Relaxed structures from a DFT study of these cases:
- the reaction Hthd → thd* + H* (by O-H scission; Hthd = 2,2,6,6-tetramethyl-3,5-heptanedione (enol)) on amorphous HfO2 with 6.7 OH per nm²
- the reaction OH* + Hthd → thd* + H2O (Hthd = 2,2,6,6-tetramethyl-3,5-heptanedione (enol)) on amorphous HfO2 with 6.7 OH per nm²
- 2,2,6,6-tetramethyl-3,5-heptanedione (enol) adsorbed on amorphous HfO2 with 6.7 OH per nm²

They can include metastable forms and reference structures, such as a clean host or a free molecule. Learned potentials proposed many of the starting structures, and made any amorphous part.

A slab (C11H48Hf56O128), relaxed in r2SCAN+rVV10 with the first 98 atoms held:
243
Lattice="15.2472 0 0 -0.319 15.6743 0 0 0 35" pbc="T T F"
H 7.604 2.005 6
H -0.179 9.842 6
O 8.225 2.324 6.655
O 0.442 10.161 6.655
H 1.45 0.731 7.021
H 4.524 0.804 7.006
H 8.914 8.568 7.021
H 11.988 8.641 7.006
O 8.821 7.727 7.479
O 1.038 15.564 7.479
O 3.826 1.022 7.627
O 11.291 8.86 7.627
H 10.919 1.131 7.691
H 3.136 8.968 7.691
O 7.547 5.319 7.87
O -0.236 13.156 7.87
O 5.129 7.232 8.066
O 12.593 15.069 8.066
Hf 7.816 3.453 8.209
H 10.625 4.383 8.22
Hf 0.032 11.29 8.209
H 2.842 12.22 8.22
O 5.897 3.012 8.3
O 10.089 3.586 8.312
O 13.361 10.85 8.3
O 2.306 11.423 8.312
O 10.721 0.922 8.61
Hf 7.031 7.106 8.558
O 2.938 8.759 8.61
Hf 14.495 14.944 8.558
O 2.511 3.734 8.75
O 9.975 11.571 8.75
O 11.856 6.194 8.916
Hf 10.344 7.409 8.914
O 4.073 14.031 8.916
Hf 2.561 15.247 8.914
Hf 4.123 2.649 8.981
H 1.353 7.215 8.958
Hf 11.587 10.486 8.981
H 8.817 15.052 8.958
O 14.827 1.235 9.287
O 7.044 9.072 9.287
O 0.89 6.638 9.578
O 8.354 14.475 9.578
O 14.596 4.25 9.751
Hf 4.214 7.455 9.782
O 6.813 12.088 9.751
Hf 11.678 15.292 9.782
O 8.764 6.704 9.932
O 0.981 14.541 9.932
Hf 10.463 2.474 10.042
Hf 2.68 10.312 10.042
O 3.262 1.059 10.13
O 8.433 2.797 10.117
Hf 1.417 4.688 10.109
O 10.726 8.896 10.13
O 0.65 10.634 10.117
Hf 8.881 12.526 10.109
Hf 13.088 5.505 10.356
O 3.423 5.713 10.39
O 6.07 6.754 10.431
Hf 5.305 13.342 10.356
O 10.887 13.55 10.39
O 13.534 14.591 10.431
O 11.571 4.074 10.567
O 3.788 11.911 10.567
O 12.37 1.489 10.836
Hf 14.381 2.308 10.78
O 4.586 9.326 10.836
Hf 6.598 10.145 10.78
O 4.514 3.097 10.872
O 11.978 10.934 10.872
O 10.217 0.44 10.973
O 13.995 7.212 10.951
O 2.434 8.277 10.973
O 6.212 15.049 10.951
O 1.076 2.909 11.216
O 8.54 10.746 11.216
O 6.831 4.718 11.661
Hf 7.788 6.702 11.7
Hf 0.68 7.495 11.69
O 14.295 12.555 11.661
Hf 0.005 14.54 11.7
Hf 8.144 15.332 11.69
Hf 4.758 4.939 11.828
Hf 12.222 12.776 11.828
Hf 2.804 2.056 11.92
Hf 10.268 9.893 11.92
O 0.854 5.526 11.956
O 8.318 13.363 11.956
O 11.955 6.266 12.061
O 4.172 14.104 12.061
O 10.081 2.694 12.168
Hf 8.046 3.218 12.179
O 13.575 4.257 12.203
O 2.298 10.531 12.168
Hf 0.263 11.055 12.179
O 5.792 12.094 12.203
O 6.822 8.711 12.244
O 1.732 0.351 12.337
O 14.59 0.894 12.267
O 7.277 1.348 12.326
O 9.211 8.18 12.334
O 14.742 9.183 12.332
O 9.197 5.182 12.549
O 1.39 13.023 12.547
O 3.047 4.081 12.594
Hf 11.306 4.392 12.633
O 10.511 11.915 12.591
Hf 3.557 12.205 12.644
Hf 11.37 0.89 12.746
O 4.582 6.871 12.789
Hf 13.142 7.804 12.763
Hf 3.601 8.754 12.771
O 12.046 14.702 12.792
Hf 5.355 15.639 12.762
O 4.212 1.245 13.161
O 11.68 9.081 13.164
O 9.625 0.077 13.468
O 12.132 2.624 13.491
O 1.852 7.924 13.475
Hf 14.95 4.732 13.61
O 14.538 6.731 13.609
O 4.358 10.47 13.567
Hf 7.163 12.566 13.613
O 6.754 14.569 13.604
O 7.348 6.642 13.716
O 14.799 14.504 13.728
O 5.148 4.566 13.916
O 12.609 12.399 13.917
Hf 0.568 0.937 13.99
Hf 8.035 8.768 13.972
O 2.18 2.281 14.23
O 7.881 3.57 14.246
O 9.646 10.113 14.232
O 7.142 10.601 14.238
O 14.925 2.77 14.266
O 0.096 11.409 14.251
O 10.694 4.798 14.534
O 2.918 12.706 14.501
Hf 3.072 4.214 14.579
Hf 10.536 12.046 14.574
Hf 5.459 6.676 14.727
Hf 0.953 13.354 14.739
O 11.804 0.541 14.84
O 1.382 5.276 14.8
Hf 8.734 5.504 14.753
O 8.845 13.111 14.776
Hf 12.93 14.528 14.751
H 14.991 7.144 14.932
O 4.038 8.366 14.864
H 7.207 14.992 14.914
O 5.944 1.402 15.011
O 13.402 9.232 15.021
Hf 13.126 2.315 15.144
O 13.409 4.497 15.097
O 9.436 7.585 15.071
O 5.654 12.348 15.135
O 1.652 15.432 15.067
Hf 3.666 1.025 15.162
Hf 11.127 8.86 15.162
O 12.238 7.085 15.311
O 6.483 8.38 15.338
Hf 5.405 10.156 15.26
O 4.458 14.936 15.307
O 14.242 0.584 15.397
Hf 6.182 3.426 15.377
Hf 2.19 7.292 15.377
Hf 13.645 11.268 15.375
Hf 9.644 15.118 15.374
O 3.727 5.939 15.628
O 11.189 13.779 15.615
O 4.105 3.033 15.821
O 11.564 10.865 15.821
O 7.58 15.24 15.836
O 6.813 5.37 15.86
O 0.114 7.397 15.851
O 14.256 13.213 15.862
Hf 11.873 5.274 16.088
Hf 4.078 13.11 16.084
O 4.019 10.991 16.624
O 11.995 3.11 16.722
O 9.766 5.314 16.713
O 1.958 13.164 16.69
Hf 6.253 0.32 16.791
Hf 13.718 8.161 16.8
H 3.266 10.407 16.835
O 2.276 8.536 16.947
O 10.091 0.64 16.98
H 11.269 2.527 17.012
H 7.831 11.953 17.096
O 4.195 0.872 17.25
O 6.658 2.451 17.172
O 14.104 10.292 17.181
O 6.768 10.503 17.204
H 7.598 7.56 17.289
H 5.131 8.361 17.267
O 11.647 8.698 17.254
H 1.558 13.647 17.419
H 9.297 0.733 17.529
H 9.382 5.796 17.45
H 1.491 8.589 17.515
H 4.139 1.76 17.622
O 12.996 6.238 17.62
H 11.583 9.59 17.614
O 8.538 12.454 17.576
O 5.213 14.071 17.613
H 11.122 12.998 17.783
H 7.148 2.617 17.981
H 14.6 10.466 17.985
C 5.178 8.451 18.349
C 7.17 10.008 18.294
C 7.551 7.592 18.377
O 7.376 0.409 18.482
H 13.302 5.948 18.48
O 14.847 8.256 18.49
H 5.521 13.789 18.475
H 11.616 11.506 18.59
H 7.176 6.628 18.731
H 4.49 9.24 18.652
C 8.841 11.797 18.684
H 4.812 7.506 18.752
H 8.558 7.751 18.774
C 11.225 12.513 18.752
C 6.595 8.707 18.853
H 9.365 14.489 18.86
H 7.366 15.3 18.94
H -0.095 7.485 18.97
C 8.22 10.627 19.034
H 11.962 13.068 19.337
C 9.898 12.479 19.526
C 9.438 13.923 19.788
H 8.53 10.16 19.951
H 8.475 13.937 20.308
C 6.55 8.713 20.389
H 10.168 14.424 20.426
H 6.023 7.818 20.723
H 10.486 10.749 20.72
H 7.541 8.69 20.844
H 6.011 9.582 20.772
C 10.117 11.767 20.86
H 10.87 12.314 21.429
H 9.204 11.731 21.459

A slab (C11H48Hf56O128), relaxed in r2SCAN+rVV10 with the first 98 atoms held:
243
Lattice="15.2472 0 0 -0.319 15.6743 0 0 0 35" pbc="T T F"
H 7.604 2.005 6
H -0.179 9.842 6
O 8.225 2.324 6.655
O 0.442 10.161 6.655
H 1.45 0.731 7.021
H 4.524 0.804 7.006
H 8.914 8.568 7.021
H 11.988 8.641 7.006
O 8.821 7.727 7.479
O 1.038 15.564 7.479
O 3.826 1.022 7.627
O 11.291 8.86 7.627
H 10.919 1.131 7.691
H 3.136 8.968 7.691
O 7.547 5.319 7.87
O -0.236 13.156 7.87
O 5.129 7.232 8.066
O 12.593 15.069 8.066
Hf 7.816 3.453 8.209
H 10.625 4.383 8.22
Hf 0.032 11.29 8.209
H 2.842 12.22 8.22
O 5.897 3.012 8.3
O 10.089 3.586 8.312
O 13.361 10.85 8.3
O 2.306 11.423 8.312
O 10.721 0.922 8.61
Hf 7.031 7.106 8.558
O 2.938 8.759 8.61
Hf 14.495 14.944 8.558
O 2.511 3.734 8.75
O 9.975 11.571 8.75
O 11.856 6.194 8.916
Hf 10.344 7.409 8.914
O 4.073 14.031 8.916
Hf 2.561 15.247 8.914
Hf 4.123 2.649 8.981
H 1.353 7.215 8.958
Hf 11.587 10.486 8.981
H 8.817 15.052 8.958
O 14.827 1.235 9.287
O 7.044 9.072 9.287
O 0.89 6.638 9.578
O 8.354 14.475 9.578
O 14.596 4.25 9.751
Hf 4.214 7.455 9.782
O 6.813 12.088 9.751
Hf 11.678 15.292 9.782
O 8.764 6.704 9.932
O 0.981 14.541 9.932
Hf 10.463 2.474 10.042
Hf 2.68 10.312 10.042
O 3.262 1.059 10.13
O 8.433 2.797 10.117
Hf 1.417 4.688 10.109
O 10.726 8.896 10.13
O 0.65 10.634 10.117
Hf 8.881 12.526 10.109
Hf 13.088 5.505 10.356
O 3.423 5.713 10.39
O 6.07 6.754 10.431
Hf 5.305 13.342 10.356
O 10.887 13.55 10.39
O 13.534 14.591 10.431
O 11.571 4.074 10.567
O 3.788 11.911 10.567
O 12.37 1.489 10.836
Hf 14.381 2.308 10.78
O 4.586 9.326 10.836
Hf 6.598 10.145 10.78
O 4.514 3.097 10.872
O 11.978 10.934 10.872
O 10.217 0.44 10.973
O 13.995 7.212 10.951
O 2.434 8.277 10.973
O 6.212 15.049 10.951
O 1.076 2.909 11.216
O 8.54 10.746 11.216
O 6.831 4.718 11.661
Hf 7.788 6.702 11.7
Hf 0.68 7.495 11.69
O 14.295 12.555 11.661
Hf 0.005 14.54 11.7
Hf 8.144 15.332 11.69
Hf 4.758 4.939 11.828
Hf 12.222 12.776 11.828
Hf 2.804 2.056 11.92
Hf 10.268 9.893 11.92
O 0.854 5.526 11.956
O 8.318 13.363 11.956
O 11.955 6.266 12.061
O 4.172 14.104 12.061
O 10.081 2.694 12.168
Hf 8.046 3.218 12.179
O 13.575 4.257 12.203
O 2.298 10.531 12.168
Hf 0.263 11.055 12.179
O 5.792 12.094 12.203
O 6.822 8.711 12.244
O 1.731 0.352 12.337
O 14.589 0.896 12.267
O 7.278 1.348 12.328
O 9.211 8.18 12.334
O 14.741 9.183 12.331
O 9.196 5.182 12.549
O 1.389 13.023 12.547
O 3.047 4.08 12.593
Hf 11.305 4.391 12.633
O 10.511 11.915 12.591
Hf 3.559 12.205 12.644
Hf 11.37 0.89 12.746
O 4.581 6.871 12.789
Hf 13.143 7.805 12.763
Hf 3.602 8.753 12.77
O 12.046 14.703 12.791
Hf 5.355 15.641 12.76
O 4.21 1.242 13.161
O 11.679 9.08 13.163
O 9.624 0.078 13.469
O 12.132 2.624 13.491
O 1.853 7.923 13.475
Hf 14.95 4.732 13.61
O 14.537 6.731 13.609
O 4.359 10.469 13.567
Hf 7.162 12.566 13.615
O 6.75 14.568 13.604
O 7.348 6.642 13.716
O 14.798 14.504 13.727
O 5.147 4.565 13.916
O 12.608 12.399 13.916
Hf 0.568 0.938 13.991
Hf 8.034 8.768 13.972
O 2.18 2.281 14.232
O 7.881 3.569 14.245
O 9.646 10.113 14.233
O 7.141 10.601 14.238
O 14.925 2.77 14.267
O 0.097 11.409 14.251
O 10.693 4.797 14.534
O 2.919 12.709 14.5
Hf 3.072 4.214 14.579
Hf 10.536 12.047 14.575
Hf 5.459 6.675 14.729
Hf 0.954 13.355 14.737
O 11.803 0.541 14.841
O 1.383 5.276 14.799
Hf 8.734 5.504 14.754
O 8.845 13.111 14.776
Hf 12.93 14.528 14.752
H 14.991 7.143 14.934
O 4.039 8.366 14.864
H 7.205 14.992 14.915
O 5.94 1.399 15.009
O 13.402 9.232 15.021
Hf 13.125 2.315 15.144
O 13.408 4.497 15.098
O 9.436 7.584 15.07
O 5.651 12.347 15.135
O 1.651 15.432 15.068
Hf 3.666 1.026 15.164
Hf 11.127 8.86 15.162
O 12.237 7.084 15.313
O 6.483 8.379 15.339
Hf 5.404 10.155 15.261
O 4.457 14.935 15.321
O 14.242 0.584 15.397
Hf 6.183 3.424 15.376
Hf 2.19 7.292 15.377
Hf 13.646 11.268 15.374
Hf 9.642 15.117 15.374
O 3.727 5.939 15.629
O 11.188 13.779 15.615
O 4.105 3.033 15.821
O 11.564 10.865 15.821
O 7.579 15.24 15.836
O 6.813 5.369 15.859
O 0.114 7.395 15.852
O 14.254 13.213 15.862
Hf 11.872 5.274 16.089
Hf 4.076 13.106 16.089
O 4.016 10.987 16.624
O 11.993 3.109 16.722
O 9.765 5.314 16.712
O 1.955 13.16 16.69
Hf 6.249 0.316 16.792
Hf 13.717 8.16 16.801
H 3.265 10.398 16.833
O 2.275 8.543 16.943
O 10.089 0.639 16.979
H 11.268 2.525 17.013
H 7.838 11.962 17.094
O 6.663 2.447 17.168
O 14.104 10.293 17.18
O 6.772 10.509 17.202
O 4.195 0.877 17.252
H 7.607 7.568 17.285
H 5.133 8.371 17.268
O 11.647 8.699 17.254
H 9.382 5.799 17.449
H 1.556 13.641 17.419
H 9.294 0.731 17.527
H 1.491 8.595 17.512
H 4.14 1.766 17.621
O 12.995 6.237 17.622
H 11.583 9.592 17.612
O 8.542 12.462 17.576
O 5.213 14.065 17.618
H 11.129 13.009 17.785
H 7.151 2.613 17.977
H 14.598 10.469 17.984
C 5.183 8.459 18.35
C 7.177 10.013 18.29
C 7.555 7.596 18.374
O 7.372 0.404 18.483
H 13.298 5.947 18.483
O 14.846 8.257 18.49
H 5.531 13.779 18.475
H 11.621 11.514 18.587
H 7.175 6.631 18.721
H 4.497 9.248 18.657
C 8.848 11.802 18.682
H 4.816 7.514 18.752
H 8.561 7.749 18.775
C 11.232 12.52 18.752
C 6.601 8.712 18.851
H 9.371 14.496 18.865
H 7.364 15.296 18.941
H -0.097 7.486 18.971
C 8.231 10.629 19.028
H 11.968 13.072 19.34
C 9.904 12.484 19.526
C 9.444 13.927 19.791
H 8.543 10.159 19.942
H 8.48 13.94 20.311
C 6.56 8.718 20.387
H 10.174 14.426 20.431
H 6.032 7.824 20.722
H 10.494 10.753 20.717
H 7.551 8.693 20.84
H 6.024 9.589 20.771
C 10.122 11.769 20.859
H 10.872 12.317 21.431
H 9.208 11.728 21.456

A slab (C11H48Hf56O128), relaxed in r2SCAN+rVV10 with the first 98 atoms held:
243
Lattice="15.2472 0 0 -0.319 15.6743 0 0 0 35" pbc="T T F"
H 7.604 2.005 6
H -0.179 9.842 6
O 8.225 2.324 6.655
O 0.442 10.161 6.655
H 1.45 0.731 7.021
H 4.524 0.804 7.006
H 8.914 8.568 7.021
H 11.988 8.641 7.006
O 8.821 7.727 7.479
O 1.038 15.564 7.479
O 3.826 1.022 7.627
O 11.291 8.86 7.627
H 10.919 1.131 7.691
H 3.136 8.968 7.691
O 7.547 5.319 7.87
O -0.236 13.156 7.87
O 5.129 7.232 8.066
O 12.593 15.069 8.066
Hf 7.816 3.453 8.209
H 10.625 4.383 8.22
Hf 0.032 11.29 8.209
H 2.842 12.22 8.22
O 5.897 3.012 8.3
O 10.089 3.586 8.312
O 13.361 10.85 8.3
O 2.306 11.423 8.312
O 10.721 0.922 8.61
Hf 7.031 7.106 8.558
O 2.938 8.759 8.61
Hf 14.495 14.944 8.558
O 2.511 3.734 8.75
O 9.975 11.571 8.75
O 11.856 6.194 8.916
Hf 10.344 7.409 8.914
O 4.073 14.031 8.916
Hf 2.561 15.247 8.914
Hf 4.123 2.649 8.981
H 1.353 7.215 8.958
Hf 11.587 10.486 8.981
H 8.817 15.052 8.958
O 14.827 1.235 9.287
O 7.044 9.072 9.287
O 0.89 6.638 9.578
O 8.354 14.475 9.578
O 14.596 4.25 9.751
Hf 4.214 7.455 9.782
O 6.813 12.088 9.751
Hf 11.678 15.292 9.782
O 8.764 6.704 9.932
O 0.981 14.541 9.932
Hf 10.463 2.474 10.042
Hf 2.68 10.312 10.042
O 3.262 1.059 10.13
O 8.433 2.797 10.117
Hf 1.417 4.688 10.109
O 10.726 8.896 10.13
O 0.65 10.634 10.117
Hf 8.881 12.526 10.109
Hf 13.088 5.505 10.356
O 3.423 5.713 10.39
O 6.07 6.754 10.431
Hf 5.305 13.342 10.356
O 10.887 13.55 10.39
O 13.534 14.591 10.431
O 11.571 4.074 10.567
O 3.788 11.911 10.567
O 12.37 1.489 10.836
Hf 14.381 2.308 10.78
O 4.586 9.326 10.836
Hf 6.598 10.145 10.78
O 4.514 3.097 10.872
O 11.978 10.934 10.872
O 10.217 0.44 10.973
O 13.995 7.212 10.951
O 2.434 8.277 10.973
O 6.212 15.049 10.951
O 1.076 2.909 11.216
O 8.54 10.746 11.216
O 6.831 4.718 11.661
Hf 7.788 6.702 11.7
Hf 0.68 7.495 11.69
O 14.295 12.555 11.661
Hf 0.005 14.54 11.7
Hf 8.144 15.332 11.69
Hf 4.758 4.939 11.828
Hf 12.222 12.776 11.828
Hf 2.804 2.056 11.92
Hf 10.268 9.893 11.92
O 0.854 5.526 11.956
O 8.318 13.363 11.956
O 11.955 6.266 12.061
O 4.172 14.104 12.061
O 10.081 2.694 12.168
Hf 8.046 3.218 12.179
O 13.575 4.257 12.203
O 2.298 10.531 12.168
Hf 0.263 11.055 12.179
O 5.792 12.094 12.203
O 1.735 0.349 12.337
O 14.595 0.889 12.264
O 7.276 1.346 12.329
O 9.197 8.188 12.335
O 6.808 8.731 12.271
O 14.743 9.185 12.33
O 9.19 5.189 12.545
O 3.047 4.078 12.594
Hf 11.311 4.39 12.632
O 10.512 11.917 12.593
Hf 3.525 12.228 12.633
O 1.408 13.028 12.551
Hf 11.37 0.888 12.746
Hf 3.593 8.729 12.744
O 4.588 6.865 12.788
Hf 13.142 7.8 12.773
O 12.048 14.702 12.793
Hf 5.361 15.643 12.765
O 4.212 1.239 13.16
O 11.682 9.083 13.159
O 9.623 0.079 13.468
O 12.137 2.619 13.486
O 1.852 7.914 13.469
O 4.351 10.462 13.498
Hf 14.949 4.732 13.614
O 14.554 6.735 13.605
Hf 7.172 12.567 13.606
O 6.751 14.562 13.609
O 7.349 6.661 13.73
O 14.806 14.497 13.728
O 5.151 4.56 13.911
O 12.615 12.403 13.917
Hf 0.571 0.931 13.992
Hf 8.042 8.768 13.996
O 2.185 2.274 14.236
O 7.886 3.568 14.242
O 9.652 10.114 14.231
O 0.1 11.41 14.243
O 14.931 2.768 14.264
O 7.15 10.605 14.272
O 10.691 4.785 14.524
O 2.91 12.631 14.531
Hf 3.079 4.21 14.579
Hf 10.546 12.047 14.578
Hf 5.476 6.686 14.741
O 11.806 0.54 14.839
O 1.39 5.272 14.803
Hf 8.747 5.51 14.767
O 4.037 8.375 14.836
O 8.856 13.119 14.778
Hf 0.951 13.345 14.757
Hf 12.933 14.525 14.754
H 15.015 7.161 14.914
H 7.214 14.984 14.924
O 5.94 1.383 15.006
O 13.416 9.233 15.01
Hf 13.128 2.32 15.142
O 13.402 4.497 15.082
O 9.45 7.586 15.062
Hf 5.353 10.145 15.148
O 5.634 12.329 15.105
O 1.659 15.419 15.068
Hf 3.669 1.022 15.163
Hf 11.139 8.863 15.163
O 12.249 7.082 15.271
O 4.452 14.918 15.311
O 14.244 0.582 15.393
Hf 6.189 3.414 15.362
Hf 2.203 7.285 15.376
O 6.471 8.412 15.402
Hf 13.649 11.261 15.377
Hf 9.658 15.121 15.377
O 3.741 5.939 15.616
O 11.199 13.776 15.625
O 4.112 3.027 15.821
O 0.141 7.414 15.835
O 11.58 10.864 15.819
O 7.586 15.233 15.844
O 6.806 5.363 15.856
O 14.279 13.209 15.86
Hf 11.862 5.286 16.083
Hf 4.09 13.109 16.085
O 11.996 3.12 16.714
O 9.773 5.34 16.7
O 4.23 10.94 16.735
O 1.985 13.144 16.709
Hf 6.262 0.313 16.801
Hf 13.744 8.161 16.795
O 10.097 0.634 16.981
H 11.271 2.542 17.015
O 2.343 8.481 16.98
H 3.504 10.352 17.02
H 7.494 12.051 17.003
O 4.204 0.863 17.248
O 6.684 2.439 17.15
O 11.685 8.661 17.234
O 14.147 10.284 17.164
H 9.233 12.003 17.34
H 9.375 5.877 17.408
H 1.598 13.613 17.454
H 9.325 0.697 17.563
H 4.144 1.748 17.627
O 13.036 6.227 17.59
H 1.562 8.55 17.551
O 5.222 14.066 17.611
H 5.312 6.413 17.727
H 11.531 9.507 17.67
C 8.256 12.241 17.762
H 7.144 2.634 17.97
H 9.187 8.599 18.003
H 14.616 10.466 17.982
H 8.238 13.312 17.984
O 9.212 9.624 18.06
H 7.289 4.982 18.201
O 8.568 7.26 18.333
H 5.622 13.692 18.397
O 7.37 0.409 18.5
H 13.276 5.963 18.478
O 14.862 8.25 18.488
C 8.115 9.957 18.715
C 5.213 6.675 18.78
C 7.514 7.609 18.919
H 4.783 7.675 18.851
H -0.112 7.475 18.981
C 8.024 11.43 19.041
H 5.848 11.572 18.989
C 7.216 8.997 19.106
H 7.25 15.349 19.083
H 4.507 5.971 19.229
C 7.148 5.163 19.267
C 6.57 6.558 19.49
H 6.316 9.284 19.622
H 10.125 11.503 19.614
H 6.453 4.419 19.665
C 6.679 11.791 19.665
H 8.108 5.044 19.773
H 6.676 12.859 19.91
C 9.152 11.74 20.043
H 9.137 12.804 20.289
H 6.509 11.26 20.603
C 6.392 6.809 20.997
H 9.027 11.171 20.966
H 5.901 7.761 21.2
H 5.772 6.016 21.419
H 7.354 6.801 21.515

A slab (C11H48Hf56O128), relaxed in r2SCAN+rVV10 with the first 98 atoms held:
243
Lattice="15.2472 0 0 -0.319 15.6743 0 0 0 35" pbc="T T F"
H 7.604 2.005 6
H -0.179 9.842 6
O 8.225 2.324 6.655
O 0.442 10.161 6.655
H 1.45 0.731 7.021
H 4.524 0.804 7.006
H 8.914 8.568 7.021
H 11.988 8.641 7.006
O 8.821 7.727 7.479
O 1.038 15.564 7.479
O 3.826 1.022 7.627
O 11.291 8.86 7.627
H 10.919 1.131 7.691
H 3.136 8.968 7.691
O 7.547 5.319 7.87
O -0.236 13.156 7.87
O 5.129 7.232 8.066
O 12.593 15.069 8.066
Hf 7.816 3.453 8.209
H 10.625 4.383 8.22
Hf 0.032 11.29 8.209
H 2.842 12.22 8.22
O 5.897 3.012 8.3
O 10.089 3.586 8.312
O 13.361 10.85 8.3
O 2.306 11.423 8.312
O 10.721 0.922 8.61
Hf 7.031 7.106 8.558
O 2.938 8.759 8.61
Hf 14.495 14.944 8.558
O 2.511 3.734 8.75
O 9.975 11.571 8.75
O 11.856 6.194 8.916
Hf 10.344 7.409 8.914
O 4.073 14.031 8.916
Hf 2.561 15.247 8.914
Hf 4.123 2.649 8.981
H 1.353 7.215 8.958
Hf 11.587 10.486 8.981
H 8.817 15.052 8.958
O 14.827 1.235 9.287
O 7.044 9.072 9.287
O 0.89 6.638 9.578
O 8.354 14.475 9.578
O 14.596 4.25 9.751
Hf 4.214 7.455 9.782
O 6.813 12.088 9.751
Hf 11.678 15.292 9.782
O 8.764 6.704 9.932
O 0.981 14.541 9.932
Hf 10.463 2.474 10.042
Hf 2.68 10.312 10.042
O 3.262 1.059 10.13
O 8.433 2.797 10.117
Hf 1.417 4.688 10.109
O 10.726 8.896 10.13
O 0.65 10.634 10.117
Hf 8.881 12.526 10.109
Hf 13.088 5.505 10.356
O 3.423 5.713 10.39
O 6.07 6.754 10.431
Hf 5.305 13.342 10.356
O 10.887 13.55 10.39
O 13.534 14.591 10.431
O 11.571 4.074 10.567
O 3.788 11.911 10.567
O 12.37 1.489 10.836
Hf 14.381 2.308 10.78
O 4.586 9.326 10.836
Hf 6.598 10.145 10.78
O 4.514 3.097 10.872
O 11.978 10.934 10.872
O 10.217 0.44 10.973
O 13.995 7.212 10.951
O 2.434 8.277 10.973
O 6.212 15.049 10.951
O 1.076 2.909 11.216
O 8.54 10.746 11.216
O 6.831 4.718 11.661
Hf 7.788 6.702 11.7
Hf 0.68 7.495 11.69
O 14.295 12.555 11.661
Hf 0.005 14.54 11.7
Hf 8.144 15.332 11.69
Hf 4.758 4.939 11.828
Hf 12.222 12.776 11.828
Hf 2.804 2.056 11.92
Hf 10.268 9.893 11.92
O 0.854 5.526 11.956
O 8.318 13.363 11.956
O 11.955 6.266 12.061
O 4.172 14.104 12.061
O 10.081 2.694 12.168
Hf 8.046 3.218 12.179
O 13.575 4.257 12.203
O 2.298 10.531 12.168
Hf 0.263 11.055 12.179
O 5.792 12.094 12.203
O 1.749 0.346 12.338
O 14.613 0.886 12.253
O 7.283 1.348 12.331
O 9.2 8.184 12.335
O 6.809 8.73 12.267
O 14.746 9.185 12.331
O 3.049 4.084 12.594
Hf 11.327 4.377 12.634
O 9.186 5.191 12.551
O 10.504 11.922 12.576
Hf 3.523 12.229 12.634
O 1.414 13.027 12.552
Hf 3.594 8.733 12.744
Hf 11.342 0.865 12.776
O 4.588 6.87 12.79
Hf 13.143 7.792 12.779
O 12.067 14.717 12.797
Hf 5.348 15.643 12.751
O 4.221 1.26 13.164
O 11.7 9.101 13.152
O 12.133 2.601 13.508
O 1.854 7.916 13.469
O 4.349 10.47 13.498
O 9.318 15.67 13.49
Hf 14.962 4.731 13.607
O 14.57 6.737 13.599
Hf 7.173 12.579 13.602
O 6.751 14.576 13.583
O 7.343 6.667 13.728
O 14.819 14.5 13.726
O 5.149 4.577 13.92
O 12.626 12.376 13.89
Hf 0.574 0.94 13.982
Hf 8.034 8.774 13.988
O 2.182 2.286 14.226
O 9.65 10.109 14.208
O 14.922 2.771 14.272
O 7.876 3.581 14.25
O 7.152 10.614 14.261
O 0.109 11.423 14.251
O 10.69 4.792 14.522
O 2.927 12.657 14.533
Hf 3.075 4.223 14.579
Hf 10.545 12.041 14.555
Hf 8.738 5.513 14.749
Hf 12.942 14.538 14.747
O 1.386 5.279 14.807
Hf 5.471 6.703 14.75
O 4.038 8.386 14.835
O 8.861 13.124 14.763
Hf 0.966 13.355 14.755
H 7.24 15.111 14.822
O 11.764 0.535 14.898
H 15.013 7.154 14.918
O 5.942 1.431 15.019
O 13.441 9.257 15.016
O 13.413 4.515 15.063
O 9.448 7.592 15.064
Hf 11.137 8.863 15.14
Hf 5.355 10.167 15.147
O 5.643 12.348 15.096
O 1.658 15.437 15.075
Hf 3.669 1.037 15.163
Hf 13.124 2.325 15.165
O 12.267 7.106 15.202
O 4.466 14.942 15.274
O 14.24 0.592 15.36
Hf 6.175 3.456 15.379
Hf 2.201 7.301 15.378
O 6.47 8.43 15.399
Hf 13.647 11.279 15.366
O 11.233 13.74 15.545
Hf 9.657 15.047 15.466
O 3.737 5.953 15.621
O 7.598 15.357 15.748
O 4.096 3.042 15.825
O 0.135 7.413 15.84
O 11.57 10.857 15.806
O 6.818 5.389 15.863
O 14.278 13.229 15.857
Hf 11.89 5.324 16.045
Hf 4.114 13.143 16.082
O 12.018 3.21 16.724
O 9.788 5.341 16.699
O 4.229 10.975 16.719
O 2.004 13.174 16.711
Hf 6.296 0.369 16.774
Hf 13.757 8.2 16.792
O 9.955 1.103 16.928
H 11.226 2.725 17.009
O 2.326 8.531 16.952
H 3.5 10.396 17.012
H 9.214 11.042 16.994
H 7.926 12.255 17.061
O 4.222 0.868 17.245
O 6.614 2.496 17.203
O 11.67 8.669 17.218
O 14.106 10.326 17.185
H 9.414 5.845 17.428
H 10.725 0.716 17.465
H 9.138 1.001 17.484
H 1.555 8.605 17.534
H 1.618 13.643 17.457
O 9.399 14.184 17.475
H 14.947 0.024 17.632
H 4.149 1.752 17.624
O 13.03 6.273 17.567
H 11.582 9.546 17.608
O 5.29 14.116 17.584
C 8.497 11.54 17.654
O 12.117 0.117 17.835
H 7.137 2.7 17.981
H 14.572 10.519 18.002
H 7.823 10.77 18.041
H 14.386 13.21 18.226
O 7.639 0.441 18.317
C 10.029 13.429 18.301
H 13.295 5.991 18.443
H 5.655 13.789 18.408
O 14.879 8.291 18.478
C 12.122 14.806 18.544
H 7.8 15.292 18.476
C 14.686 0.274 18.661
H 14.188 1.245 18.653
C 9.22 12.225 18.821
C 11.305 13.67 18.787
H -0.06 7.518 18.955
H 10.93 10.891 18.952
H 0.359 0.363 19.245
H 7.507 13.482 19.281
C 14.228 13.538 19.256
C 13.475 14.875 19.283
H 11.714 12.935 19.459
C 10.074 11.194 19.558
H -0.046 13.669 19.739
H 9.476 10.306 19.773
H 13.705 12.749 19.8
C 8.169 12.782 19.794
H 7.56 11.968 20.194
H 10.454 11.576 20.507
H 8.637 13.308 20.628
C 13.154 15.26 20.737
H 12.942 0.54 20.778
H 12.535 14.504 21.224
H 14.083 15.361 21.304
